Relaxed structures: P-3m1 MgAl2C2(0001) on R-3m Al4C3(0001)

1 cell of MgAl2C2(0001) on 1 of Al4C3(0001), with [1-210] along [1-210]; the film is strained by −1.1% and −1.1% in the plane and +0.6% along its normal. The learned potential PET-MAD placed the film on the substrate, for up to three pairs of terminations. DFT then relaxed up to 6 Å on each side of the interface, with the rest of the substrate held and the rest of the film rigid, and the same atoms of each slab alone.

The interface (20 Al, 17 C and 4 Mg atoms), relaxed in r2SCAN+rVV10:
41
Lattice="3.3304 0 0 -1.6652 2.8842 0 0 0 60.48" pbc="T T F"
Al -0.002 1.918 7.142
C 1.663 2.879 7.379
Al -1.663 2.881 9.321
C 0 1.919 10.327
Al 1.667 0.957 11.309
C 1.665 0.961 13.218
Al 0 1.923 13.555
Al 1.665 0.961 15.374
C 0 1.923 15.711
Al 0 1.923 17.623
C 1.665 0.961 18.614
Al 0 0 19.605
C 0 0 21.518
Al 1.665 0.961 21.855
Al 0 0 23.673
C 1.665 0.961 24.011
Al 1.665 0.962 25.923
C 0 0.001 26.918
Al 0 1.924 27.911
C 0 1.925 29.824
Al 0 0.002 30.169
Al 0 1.925 31.952
C 0 0.003 32.416
Mg 1.665 0.965 33.974
C 0 1.927 35.532
Al 0 0.004 36.003
Al -0.001 1.927 37.743
C -0.001 0.004 38.214
Mg 1.665 0.966 39.771
C -0.001 1.927 41.328
Al -0.001 0.004 41.799
Al -0.001 1.927 43.537
C -0.001 0.004 44.008
Mg 1.665 0.966 45.565
C -0.001 1.927 47.122
Al -0.001 0.004 47.593
Al -0.002 1.927 49.335
C -0.002 0.005 49.801
Mg 1.662 0.968 51.36
C -0.003 1.928 52.941
Al 3.326 0.005 53.385

The strained slab of P-3m1 MgAl2C2(0001) alone (8 Al, 8 C and 4 Mg atoms), relaxed in r2SCAN+rVV10:
20
Lattice="3.3304 0 0 -1.6652 2.8842 0 0 0 34.56" pbc="T T F"
Al -0.003 1.931 6.568
C -0.003 0.008 7.006
Mg 1.663 0.97 8.579
C -0.002 1.93 10.144
Al -0.002 0.008 10.612
Al -0.001 1.93 12.356
C -0.001 0.007 12.827
Mg 1.664 0.969 14.384
C -0.002 1.93 15.941
Al -0.001 0.007 16.412
Al -0.001 1.93 18.149
C -0.001 0.007 18.62
Mg 1.664 0.969 20.177
C -0.002 1.93 21.735
Al -0.001 0.007 22.205
Al -0.002 1.93 23.948
C -0.002 0.008 24.413
Mg 1.661 0.971 25.973
C -0.004 1.931 27.553
Al -0.005 0.008 27.998
